Relaxed structures from a DFT study of Si on Hf's site in HfZrO4 (Pc); polar orthorhombic phase, Hf and Zr in alternate (001) planes

They can include metastable forms, forms that only their symmetry keeps from distorting, and reference structures, such as a clean host or a free molecule. Many lattices were held, and may come from another functional. Learned potentials proposed many of the starting structures, and made any amorphous part.

A supercell with the defect (15 Hf, 64 O, 1 Si and 16 Zr atoms), relaxed in r2SCAN:
96
Lattice="10.5309 0 -0.0159 -0.0154 5.0511 10.1562 5.2654 -10.1022 -0.008" pbc="T T T"
Hf 5.433 -8.908 0.011
Hf 10.75 -8.93 0.023
Hf 5.427 -3.908 0.013
Hf 10.722 -3.872 0
Hf 8.064 -1.204 -0.002
Hf 8.072 -6.279 0.051
Hf 2.786 -1.197 0.059
O 11.961 -5.257 1.211
O 6.697 -5.212 1.245
O 4.031 -4.882 1.213
O 9.332 -4.857 1.264
O 1.419 -0.177 1.263
O 6.736 -0.169 1.262
O 4.08 0.175 1.268
O 9.336 0.192 1.287
O 6 -7.891 1.746
O 13.86 -7.238 1.706
O 11.241 -2.839 1.739
O 11.253 -7.947 1.846
O 8.604 -7.224 1.819
O 5.957 -2.864 1.77
O 8.599 -2.19 1.773
O 3.324 -2.165 1.85
Zr 10.399 -6.209 2.524
Zr 7.734 -3.883 2.533
Zr 10.374 -1.201 2.531
Zr 2.444 1.199 2.535
Zr 7.812 1.223 2.543
Zr 5.044 -6.23 2.611
Zr 13.027 -3.933 2.58
Zr 5.113 -1.198 2.55
O 11.615 -5.069 3.68
O 4.01 -4.685 3.732
O 6.526 -5.275 3.826
O 9.076 -4.868 3.826
O 1.197 -0.179 3.813
O 6.485 -0.101 3.807
O 9.07 0.145 3.842
O 3.837 0.2 3.801
O 15.112 -7.38 4.161
O 7.138 -2.827 4.312
O 9.779 -2.206 4.342
O 9.814 -7.234 4.355
O 12.428 -2.827 4.367
O 4.575 -2.103 4.431
O 1.947 2.153 4.393
O 12.423 -7.742 4.474
Hf 10.68 -3.872 5.021
Hf 5.344 1.125 5.006
Hf 8.056 -6.231 5.059
Hf 5.396 -3.908 5.051
Hf 2.786 -1.165 5.062
Hf 8.042 -1.188 5.085
Hf 10.671 1.189 5.056
Si 12.524 -6.891 5.845
O 11.978 -5.389 6.208
O 6.685 -5.234 6.334
O 9.308 -4.85 6.348
O 11.943 -0.219 6.337
O 6.672 -0.127 6.341
O 4.05 0.239 6.332
O 14.642 -4.748 6.442
O 9.33 0.169 6.374
O 6.078 2.34 6.728
O 8.519 2.842 6.812
O 11.235 -2.986 6.877
O 5.995 -2.831 6.869
O 8.601 -2.17 6.884
O 3.292 -2.123 6.904
O 0.657 2.195 6.865
O 3.334 2.873 6.903
Zr 15.624 -6.181 7.577
Zr 7.7 -3.855 7.608
Zr 13.061 -3.876 7.576
Zr 10.406 -1.255 7.61
Zr 5.082 -1.19 7.585
Zr 2.426 1.182 7.605
Zr 10.234 -6.167 7.698
Zr 7.799 1.028 7.724
O 11.735 -5.242 8.85
O 6.439 -5.229 8.888
O 9.071 -4.873 8.917
O 14.343 -4.896 8.928
O 6.481 -0.208 8.885
O 11.735 -0.177 8.867
O 9.124 0.1 8.927
O 3.848 0.205 8.86
O 9.741 2.795 9.345
O 7.17 -2.871 9.43
O 12.434 -2.857 9.398
O 4.53 -2.203 9.378
O 1.886 2.204 9.419
O 7.135 2.179 9.382
O 4.512 2.848 9.443
O 9.812 -2.227 9.451
Hf 13.329 -1.158 10.099

A supercell with the defect (15 Hf, 64 O, 1 Si and 16 Zr atoms), relaxed in HSE06:
96
Lattice="10.5309 0 -0.0159 -0.0154 5.0511 10.1562 5.2654 -10.1022 -0.008" pbc="T T T"
Hf 5.433 -8.9 0.021
Hf 10.756 -8.919 0.037
Hf 5.428 -3.902 0.02
Hf 10.723 -3.864 0.01
Hf 8.062 -1.212 0.008
Hf 8.072 -6.284 0.058
Hf 2.788 -1.203 0.071
O 6.714 -5.196 1.246
O 11.976 -5.241 1.219
O 4.046 -4.895 1.217
O 9.344 -4.866 1.268
O 1.436 -0.162 1.269
O 6.757 -0.151 1.267
O 4.098 0.163 1.274
O 9.353 0.186 1.299
O 6.021 -7.872 1.731
O 13.874 -7.254 1.696
O 11.254 -2.821 1.726
O 11.271 -7.925 1.839
O 8.622 -7.24 1.801
O 5.97 -2.846 1.757
O 3.337 -2.179 1.84
O 8.613 -2.203 1.762
Zr 10.395 -6.204 2.532
Zr 7.73 -3.877 2.54
Zr 10.374 -1.202 2.539
Zr 2.445 1.205 2.545
Zr 5.044 -6.237 2.616
Zr 13.028 -3.929 2.592
Zr 5.111 -1.201 2.561
Zr 7.818 1.225 2.554
O 11.598 -5.05 3.676
O 4.005 -4.697 3.733
O 6.514 -5.267 3.828
O 9.062 -4.877 3.826
O 1.184 -0.168 3.814
O 6.466 -0.085 3.805
O 9.054 0.126 3.845
O 3.825 0.193 3.806
O 15.105 -7.413 4.129
O 9.806 -7.241 4.339
O 7.127 -2.816 4.294
O 12.42 -2.815 4.35
O 9.771 -2.217 4.326
O 4.563 -2.113 4.413
O 1.94 2.166 4.377
O 12.412 -7.734 4.479
Hf 10.677 -3.864 5.027
Hf 5.337 1.129 5.013
Hf 8.053 -6.231 5.066
Hf 5.389 -3.908 5.057
Hf 2.785 -1.171 5.072
Hf 8.039 -1.195 5.095
Hf 10.673 1.19 5.063
Si 12.518 -6.892 5.853
O 11.988 -5.387 6.217
O 6.693 -5.222 6.34
O 11.956 -0.207 6.345
O 6.683 -0.119 6.344
O 4.061 0.225 6.338
O 9.316 -4.857 6.353
O 9.338 0.159 6.381
O 14.656 -4.751 6.461
O 6.072 2.348 6.73
O 8.518 2.829 6.806
O 11.251 -2.968 6.864
O 6.009 -2.812 6.852
O 8.617 -2.186 6.87
O 3.306 -2.139 6.891
O 0.665 2.211 6.851
O 3.342 2.861 6.891
Zr 15.624 -6.182 7.59
Zr 13.06 -3.874 7.588
Zr 7.697 -3.85 7.614
Zr 10.403 -1.254 7.618
Zr 5.081 -1.194 7.594
Zr 2.427 1.187 7.614
Zr 10.228 -6.164 7.708
Zr 7.795 1.029 7.728
O 6.419 -5.211 8.889
O 11.714 -5.224 8.853
O 9.049 -4.89 8.916
O 14.324 -4.91 8.934
O 6.465 -0.192 8.883
O 11.721 -0.164 8.87
O 9.107 0.088 8.926
O 3.832 0.193 8.862
O 9.737 2.786 9.335
O 7.162 -2.856 9.411
O 12.429 -2.844 9.384
O 4.523 -2.214 9.364
O 9.807 -2.238 9.434
O 1.879 2.217 9.405
O 7.129 2.189 9.37
O 4.504 2.838 9.431
Hf 13.329 -1.16 10.109

A supercell with the defect (15 Hf, 64 O, 1 Si and 16 Zr atoms), relaxed in PBEsol:
96
Lattice="10.5309 0 -0.0159 -0.0154 5.0511 10.1562 5.2654 -10.1022 -0.008" pbc="T T T"
Hf 5.434 -8.906 0.009
Hf 10.75 -8.93 0.021
Hf 5.428 -3.908 0.011
Hf 10.722 -3.87 0
Hf 8.063 -1.206 -0.004
Hf 8.073 -6.281 0.051
Hf 2.788 -1.199 0.058
O 11.961 -5.255 1.219
O 4.029 -4.883 1.217
O 6.696 -5.212 1.252
O 9.331 -4.857 1.27
O 1.416 -0.177 1.269
O 6.736 -0.167 1.269
O 4.078 0.174 1.274
O 9.334 0.193 1.292
O 6.005 -7.888 1.743
O 13.865 -7.24 1.703
O 11.245 -2.837 1.738
O 11.258 -7.942 1.842
O 8.609 -7.228 1.817
O 5.962 -2.86 1.766
O 3.328 -2.169 1.847
O 8.603 -2.192 1.771
Zr 10.397 -6.207 2.523
Zr 7.733 -3.883 2.531
Zr 5.111 -1.197 2.548
Zr 10.372 -1.197 2.527
Zr 2.439 1.197 2.532
Zr 7.811 1.221 2.537
Zr 5.043 -6.225 2.605
Zr 13.023 -3.934 2.578
O 11.617 -5.073 3.684
O 4.011 -4.682 3.73
O 6.527 -5.275 3.828
O 9.076 -4.867 3.827
O 1.196 -0.179 3.814
O 6.486 -0.105 3.808
O 9.07 0.147 3.842
O 3.836 0.2 3.801
O 15.114 -7.375 4.155
O 7.139 -2.831 4.308
O 9.777 -2.202 4.333
O 9.817 -7.23 4.351
O 12.427 -2.828 4.359
O 4.576 -2.1 4.425
O 1.949 2.15 4.387
O 12.424 -7.757 4.467
Hf 5.398 -3.909 5.049
Hf 10.678 -3.868 5.018
Hf 5.342 1.121 5.005
Hf 8.057 -6.232 5.058
Hf 2.786 -1.165 5.06
Hf 8.041 -1.187 5.082
Hf 10.671 1.191 5.053
Si 12.523 -6.893 5.844
O 11.97 -5.381 6.221
O 6.681 -5.235 6.34
O 11.941 -0.22 6.343
O 6.667 -0.13 6.347
O 4.046 0.237 6.337
O 9.302 -4.845 6.353
O 14.64 -4.75 6.449
O 9.328 0.169 6.379
O 6.071 2.335 6.732
O 8.524 2.837 6.822
O 11.237 -2.981 6.875
O 5.996 -2.829 6.868
O 8.604 -2.172 6.881
O 3.295 -2.128 6.9
O 0.66 2.199 6.863
O 3.335 2.872 6.901
Zr 15.622 -6.177 7.58
Zr 7.696 -3.856 7.605
Zr 13.056 -3.876 7.578
Zr 10.402 -1.253 7.607
Zr 5.077 -1.188 7.583
Zr 2.419 1.181 7.603
Zr 10.229 -6.163 7.694
Zr 7.793 1.022 7.723
O 6.439 -5.228 8.891
O 11.733 -5.244 8.854
O 9.069 -4.871 8.92
O 14.342 -4.895 8.931
O 6.478 -0.211 8.889
O 11.734 -0.177 8.87
O 9.124 0.101 8.93
O 3.846 0.207 8.861
O 9.745 2.802 9.345
O 7.171 -2.874 9.425
O 12.437 -2.861 9.394
O 4.53 -2.199 9.372
O 9.813 -2.225 9.444
O 1.887 2.201 9.414
O 7.137 2.174 9.379
O 4.513 2.85 9.437
Hf 13.33 -1.157 10.096

A supercell with the defect (15 Hf, 64 O, 1 Si and 16 Zr atoms), relaxed in RPBE:
96
Lattice="10.5309 0 -0.0159 -0.0154 5.0511 10.1562 5.2654 -10.1022 -0.008" pbc="T T T"
Hf 5.434 -8.913 -0.002
Hf 10.746 -8.936 0.005
Hf 8.075 -6.276 0.043
Hf 5.427 -3.914 0.006
Hf 10.724 -3.874 -0.009
Hf 2.789 -1.197 0.044
O 11.946 -5.274 1.21
O 6.678 -5.232 1.247
O 4.014 -4.874 1.215
O 9.316 -4.845 1.26
O 1.4 -0.195 1.257
O 6.709 -0.193 1.254
O 4.058 0.188 1.263
O 9.314 0.197 1.271
O 13.846 -7.23 1.735
O 5.974 -7.914 1.777
O 8.588 -7.21 1.84
O 5.946 -2.879 1.789
O 11.229 -2.856 1.761
O 8.585 -2.179 1.792
O 11.233 -7.963 1.859
O 3.312 -2.157 1.865
Zr 10.4 -6.205 2.515
Zr 7.728 -3.889 2.522
Zr 5.104 -1.198 2.537
Zr 10.371 -1.197 2.517
Zr 2.439 1.192 2.519
Zr 7.796 1.207 2.514
Zr 5.035 -6.232 2.616
Zr 13.024 -3.943 2.57
O 11.642 -5.102 3.687
O 4.007 -4.676 3.729
O 6.537 -5.283 3.816
O 9.092 -4.852 3.815
O 1.205 -0.191 3.802
O 6.5 -0.121 3.796
O 3.845 0.21 3.786
O 9.084 0.179 3.826
O 15.127 -7.306 4.23
O 7.158 -2.847 4.33
O 9.834 -7.215 4.368
O 12.446 -2.848 4.38
O 9.799 -2.179 4.355
O 4.595 -2.083 4.447
O 1.965 2.134 4.404
O 12.447 -7.76 4.467
Hf 8.061 -6.231 5.048
Hf 5.396 -3.91 5.043
Hf 10.687 -3.874 5.008
Hf 5.349 1.122 4.993
Hf 10.67 1.203 5.044
Hf 2.783 -1.161 5.05
Hf 8.047 -1.181 5.068
Si 12.533 -6.895 5.839
O 11.969 -5.389 6.206
O 6.675 -5.247 6.331
O 9.297 -4.836 6.343
O 11.928 -0.229 6.331
O 6.655 -0.145 6.336
O 4.037 0.253 6.328
O 14.618 -4.76 6.417
O 9.317 0.181 6.364
O 6.078 2.326 6.737
O 8.523 2.845 6.834
O 11.222 -2.996 6.896
O 5.977 -2.854 6.9
O 8.585 -2.154 6.902
O 3.28 -2.114 6.923
O 0.654 2.182 6.889
O 3.329 2.882 6.919
Zr 15.626 -6.177 7.561
Zr 7.702 -3.858 7.599
Zr 13.06 -3.882 7.562
Zr 5.078 -1.188 7.574
Zr 10.402 -1.249 7.594
Zr 2.425 1.175 7.594
Zr 10.238 -6.161 7.68
Zr 7.793 1.018 7.709
O 11.754 -5.263 8.835
O 6.46 -5.251 8.879
O 9.091 -4.853 8.907
O 14.362 -4.881 8.91
O 6.493 -0.231 8.879
O 11.749 -0.197 8.858
O 9.14 0.119 8.916
O 3.862 0.219 8.852
O 12.457 -2.888 9.419
O 4.549 -2.182 9.395
O 1.909 2.177 9.434
O 7.152 2.154 9.393
O 9.764 2.82 9.361
O 4.535 2.867 9.45
O 7.19 -2.898 9.452
O 9.83 -2.205 9.461
Hf 13.331 -1.163 10.091
Hf 8.051 3.845 10.139
